Relaxed surfaces of Rh3Sn2Bi (P-62m)

Miller indices refer to the conventional cell with roughly a = 5.7 Å, c = 8.5 Å. A slab's termination, or an adsorbate's site, needn't be the most stable one. Unless it was free, the lattice is the bulk crystal's, which may come from another functional.

A (10-10) slab (6 Bi, 18 Rh and 12 Sn atoms), relaxed in r2SCAN with the first 12 atoms held:
36
Lattice="5.6854 0 0 0 8.5177 0 0 0 27.5898" pbc="T T F"
Sn 0 0 12.154
Sn 0 4.259 12.154
Rh 1.488 2.125 12.859
Rh 1.488 6.393 12.859
Rh 4.331 2.125 13.09
Rh 4.331 6.393 13.09
Sn 2.843 0 13.795
Sn 2.843 4.259 13.795
Bi 0 1.626 15.436
Rh 2.709 2.125 15.436
Rh 2.709 6.393 15.436
Bi 0 6.892 15.436
Sn 2.802 0 7.275
Sn 2.805 4.259 7.538
Rh 4.193 2.115 8.109
Rh 4.193 6.402 8.109
Rh 1.451 2.114 8.191
Rh 1.451 6.404 8.191
Sn 5.655 0 8.701
Sn 5.648 4.259 8.843
Bi 2.843 1.605 10.53
Rh 5.582 2.108 10.51
Rh 5.582 6.41 10.51
Bi 2.843 6.913 10.53
Sn 2.839 0 17.109
Sn 2.826 4.259 17.078
Rh 4.309 2.14 17.789
Rh 4.309 6.378 17.789
Rh 1.474 2.125 17.991
Rh 1.474 6.393 17.991
Sn 5.661 0 18.756
Sn 5.678 4.259 18.788
Rh 5.55 2.086 20.269
Rh 5.55 6.432 20.269
Bi 2.791 1.656 20.38
Bi 2.791 6.862 20.38

A (10-10) slab (6 Bi, 18 Rh and 12 Sn atoms), relaxed in r2SCAN:
36
Lattice="5.6854 0 0 0 8.5177 0 0 0 29.231" pbc="T T F"
Bi 5.673 6.37 7.248
Rh 2.658 6.381 7.37
Sn 2.828 0.079 8.711
Sn 2.832 4.246 8.872
Rh 4.351 6.406 9.58
Rh 4.201 2.146 9.79
Rh 1.506 6.418 9.846
Rh 1.5 2.15 9.855
Sn 0.004 0.043 10.358
Sn 5.683 4.256 10.487
Rh 5.582 6.419 12.132
Bi 2.865 1.619 12.194
Rh 5.625 2.113 12.162
Bi 2.863 6.919 12.156
Sn 0.014 4.267 13.767
Sn 0.014 8.516 13.773
Rh 1.485 2.134 14.534
Rh 1.492 6.391 14.514
Rh 4.334 2.126 14.717
Rh 4.327 6.384 14.697
Sn 2.857 0.002 15.458
Sn 2.856 4.251 15.464
Bi 0.022 6.899 17.037
Bi 0.02 1.598 17.075
Rh 2.739 2.098 17.099
Rh 2.783 6.404 17.069
Sn 2.84 4.262 18.744
Sn 2.847 8.475 18.873
Rh 4.348 2.099 19.385
Rh 1.358 6.371 19.441
Rh 4.343 6.368 19.376
Rh 1.508 2.112 19.652
Sn 5.675 4.271 20.359
Sn 5.671 8.439 20.52
Rh 5.501 2.137 21.861
Bi 2.83 2.148 21.983

A (10-11) slab (6 Bi, 18 Rh and 12 Sn atoms), relaxed in r2SCAN:
36
Lattice="5.6854 0 0 2.8427 9.8384 0 0 0 25.8273" pbc="T T F"
Sn 2.847 8.362 7.132
Rh 2.808 5.727 7.666
Rh 4.193 0.619 7.804
Sn 2.831 2.925 7.83
Bi 5.68 5.937 7.813
Rh 1.472 0.594 7.861
Sn 5.668 2.104 9.323
Bi 5.685 8.729 9.414
Rh 4.278 4.365 9.642
Rh 1.445 4.319 9.719
Rh 2.741 9.213 9.764
Sn 2.845 6.585 10.094
Sn 5.696 5.738 11.501
Rh 4.369 8.044 11.748
Rh 5.59 3.072 11.811
Rh 7.204 7.929 11.981
Bi 2.848 3.501 12.053
Sn 5.713 0.406 12.21
Sn 5.713 9.414 13.617
Rh 1.52 1.893 13.845
Bi 2.848 6.32 13.774
Rh 5.589 6.749 14.016
Rh 4.37 1.776 14.081
Sn 5.696 4.082 14.327
Sn 2.845 3.235 15.734
Rh 2.739 0.607 16.064
Rh 7.13 5.502 16.107
Rh 4.278 5.454 16.185
Bi 5.687 1.091 16.413
Sn 5.668 7.717 16.504
Bi 5.68 3.884 18.014
Sn 2.828 6.895 17.998
Rh 4.194 9.199 18.027
Rh 7.158 9.229 17.964
Rh 2.807 4.094 18.161
Sn 2.844 1.459 18.695

A (0001) slab (8 Bi, 24 Rh and 16 Sn atoms), relaxed in r2SCAN:
48
Lattice="5.6854 0 0 0 9.8474 0 0 0 31.4954" pbc="T T F"
Sn 5.677 6.497 7.294
Sn 2.834 8.274 7.294
Bi 0.011 0.203 8.939
Bi 2.854 4.72 8.939
Rh 2.656 0.004 9.408
Rh 5.498 4.92 9.408
Rh 1.662 7.079 9.37
Rh 4.504 7.692 9.37
Rh 4.236 2.38 9.494
Rh 1.393 2.543 9.494
Sn 2.799 1.64 11.511
Sn 5.642 3.284 11.511
Sn 0.025 6.559 11.459
Sn 2.867 8.212 11.459
Rh 2.7 0 13.619
Rh 4.319 2.342 13.648
Rh 1.476 2.582 13.648
Rh 5.543 4.923 13.619
Rh 1.506 7.257 13.606
Rh 4.349 7.514 13.606
Bi 5.683 0.007 14.12
Bi 2.841 4.917 14.12
Sn 5.682 6.56 15.724
Sn 2.839 8.211 15.724
Sn 2.839 1.636 15.771
Sn 5.682 3.287 15.771
Bi 2.841 4.931 17.376
Bi 5.683 9.84 17.376
Rh 1.476 7.265 17.847
Rh 4.319 7.506 17.847
Rh 2.7 0 17.876
Rh 4.349 2.334 17.889
Rh 1.506 2.59 17.889
Rh 5.543 4.924 17.876
Sn 2.867 1.635 20.037
Sn 0.025 3.289 20.037
Sn 5.642 6.563 19.984
Sn 2.799 8.208 19.984
Rh 1.393 7.304 22.001
Rh 4.236 7.467 22.001
Rh 4.504 2.155 22.125
Rh 1.662 2.768 22.125
Rh 5.498 4.927 22.087
Rh 2.656 9.844 22.087
Bi 2.854 5.127 22.557
Bi 0.011 9.644 22.557
Sn 2.834 1.573 24.202
Sn 5.677 3.35 24.202

A (20-21) slab (10 Bi, 30 Rh and 20 Sn atoms), relaxed in r2SCAN with the first 21 atoms held:
60
Lattice="5.6854 0 0 2.8427 17.7327 0 0 0 26.4811" pbc="T T F"
Bi 2.843 5.254 11.114
Rh 7.173 13.608 11.087
Sn 5.685 11.363 11.172
Rh 1.488 0.023 12.045
Sn 5.685 2.269 11.96
Bi 2.843 8.378 12.017
Rh 5.552 8.857 12.156
Rh 7.173 17.691 12.267
Sn 5.685 15.454 12.354
Sn 5.685 6.36 13.143
Rh 1.488 4.123 13.23
Rh 5.552 12.957 13.341
Sn 2.843 1.813 13.537
Rh 4.331 4.059 13.452
Bi 2.843 13.436 13.479
Sn 5.685 10.451 14.325
Rh 1.488 8.206 14.41
Bi 2.843 16.561 14.382
Rh 5.552 17.04 14.521
Rh 4.331 8.142 14.632
Sn 2.843 5.904 14.719
Sn 2.805 3.556 7.39
Sn 2.83 16.856 7.506
Rh 4.207 1.343 7.638
Rh 1.429 1.33 7.703
Sn 2.814 7.73 8.468
Rh 4.191 5.451 8.65
Rh 1.461 5.436 8.729
Rh 2.774 14.44 8.685
Bi 5.675 14.715 8.742
Sn 5.649 3.209 8.764
Bi 2.834 0.095 9.62
Sn 2.833 11.836 9.583
Rh 5.58 0.661 9.839
Sn 5.66 7.352 9.794
Rh 4.198 9.567 9.85
Rh 7.161 9.53 9.945
Sn 2.836 15.921 10.786
Rh 4.323 13.667 10.897
Rh 5.585 4.809 10.954
Sn 5.682 14.517 15.541
Rh 7.161 12.265 15.593
Rh 2.736 3.42 15.668
Rh 4.314 12.223 15.791
Bi 5.682 3.97 15.869
Sn 2.841 9.928 16.034
Sn 2.815 0.874 16.7
Bi 5.676 7.064 16.767
Rh 7.146 16.385 16.788
Rh 2.77 7.306 16.86
Rh 4.296 16.32 16.959
Sn 2.816 14.066 17.123
Rh 4.31 2.694 17.789
Rh 1.348 2.682 17.861
Sn 2.84 4.877 18.021
Rh 2.711 11.65 18.002
Bi 5.638 12.027 18.217
Sn 5.665 0.445 18.332
Bi 5.644 15.209 19.107
Rh 2.723 15.671 19.146

A (11-22) slab (10 Bi, 30 Rh and 20 Sn atoms), relaxed in r2SCAN with the first 16 atoms held:
60
Lattice="9.8474 0 0 0 10.2409 0 0 0 25.8939" pbc="T T F"
Bi 4.924 6.859 11.4
Rh 4.924 2.235 11.571
Rh 0 7.348 11.566
Bi 0 2.576 11.959
Rh 2.577 1.335 12.919
Rh 7.27 1.335 12.919
Sn 3.282 3.928 12.861
Sn 6.565 3.928 12.861
Rh 2.346 6.448 12.915
Rh 7.501 6.448 12.915
Sn 1.641 9.049 12.861
Sn 8.206 9.049 12.861
Bi 0 5.281 13.764
Rh 0 0.657 13.935
Rh 4.924 5.77 13.93
Bi 4.924 0.998 14.323
Bi 0 5.651 7.313
Sn 3.253 7.165 8.01
Sn 6.594 7.165 8.01
Sn 1.722 1.963 8.118
Sn 8.126 1.963 8.118
Rh 2.451 4.629 8.271
Rh 7.397 4.629 8.271
Rh 2.32 9.657 8.35
Rh 7.527 9.657 8.35
Bi 0 8.51 9.027
Rh 0 3.677 9.255
Rh 4.924 8.747 9.35
Bi 4.924 4.181 9.515
Sn 3.329 0.374 10.51
Sn 6.518 0.374 10.51
Sn 1.618 5.508 10.514
Sn 8.229 5.508 10.514
Rh 2.369 2.907 10.557
Rh 7.478 2.907 10.557
Rh 2.549 8.018 10.573
Rh 7.298 8.018 10.573
Sn 1.649 2.316 15.231
Sn 8.199 2.316 15.231
Rh 2.556 4.851 15.288
Rh 7.291 4.851 15.288
Sn 3.282 7.436 15.251
Sn 6.565 7.436 15.251
Rh 2.378 10.005 15.268
Rh 7.469 10.005 15.268
Bi 4.924 3.646 16.068
Rh 4.924 9.312 16.215
Rh 0 4.118 16.325
Bi 0 9.696 16.718
Rh 2.301 8.38 17.46
Rh 7.546 8.38 17.46
Rh 2.409 3.136 17.569
Rh 7.439 3.136 17.569
Sn 1.751 5.744 17.692
Sn 8.096 5.744 17.692
Sn 3.292 0.553 17.785
Sn 6.555 0.553 17.785
Bi 0 2.234 18.428
Rh 4.924 2.437 18.412
Rh 0 7.492 18.39

A (21-30) slab (12 Bi, 36 Rh and 24 Sn atoms), relaxed in r2SCAN with the first 28 atoms held:
72
Lattice="8.5177 0 0 0 15.0421 0 0 0 25.5385" pbc="T T F"
Bi 1.626 1.074 10.865
Bi 6.892 1.074 10.865
Rh 2.125 8.495 10.952
Rh 6.393 8.495 10.952
Sn 0 12.893 11.485
Sn 4.259 12.893 11.485
Rh 2.125 11.256 11.664
Rh 6.393 11.256 11.664
Rh 2.125 3.887 11.839
Rh 6.393 3.887 11.839
Sn 0 9.67 12.105
Sn 4.259 9.67 12.105
Bi 1.626 6.447 12.726
Bi 6.892 6.447 12.726
Rh 2.125 13.867 12.813
Rh 6.393 13.867 12.813
Sn 0 3.223 13.346
Sn 4.259 3.223 13.346
Rh 2.125 1.586 13.525
Rh 6.393 1.586 13.525
Rh 2.125 9.259 13.7
Rh 6.393 9.259 13.7
Sn 0 0 13.966
Sn 4.259 0 13.966
Bi 1.626 11.819 14.587
Bi 6.892 11.819 14.587
Rh 2.125 4.197 14.674
Rh 6.393 4.197 14.674
Rh 2.136 12.749 7.417
Rh 6.382 12.749 7.417
Sn 0 2.129 7.84
Sn 4.259 2.044 8.088
Rh 2.115 0.551 8.151
Rh 6.403 0.551 8.151
Sn 0 13.951 8.173
Rh 2.152 8.244 8.26
Rh 6.365 8.244 8.26
Sn 4.259 13.922 8.287
Bi 1.724 10.713 9.006
Bi 6.794 10.713 9.006
Rh 2.118 3.132 9.131
Rh 6.4 3.132 9.131
Sn 0 7.442 9.424
Sn 4.259 7.482 9.553
Rh 2.132 5.936 10.005
Rh 6.386 5.936 10.005
Rh 2.125 13.548 9.987
Rh 6.393 13.548 9.987
Sn 0 4.389 10.109
Sn 4.259 4.375 10.222
Sn 0 8.569 15.232
Sn 4.259 8.563 15.205
Rh 2.133 6.94 15.407
Rh 6.385 6.94 15.407
Rh 2.105 14.733 15.64
Rh 6.413 14.733 15.64
Sn 4.259 5.333 15.876
Sn 0 5.362 15.886
Bi 1.632 2.226 16.518
Bi 6.886 2.226 16.518
Rh 2.094 9.461 16.657
Rh 6.423 9.461 16.657
Sn 4.259 13.841 16.875
Sn 0 13.869 17.015
Rh 2.135 12.283 17.168
Rh 6.383 12.283 17.168
Rh 2.121 4.838 17.313
Rh 6.397 4.838 17.313
Sn 4.259 10.73 17.475
Sn 0 10.755 17.645
Bi 1.634 7.299 18.252
Bi 6.884 7.299 18.252
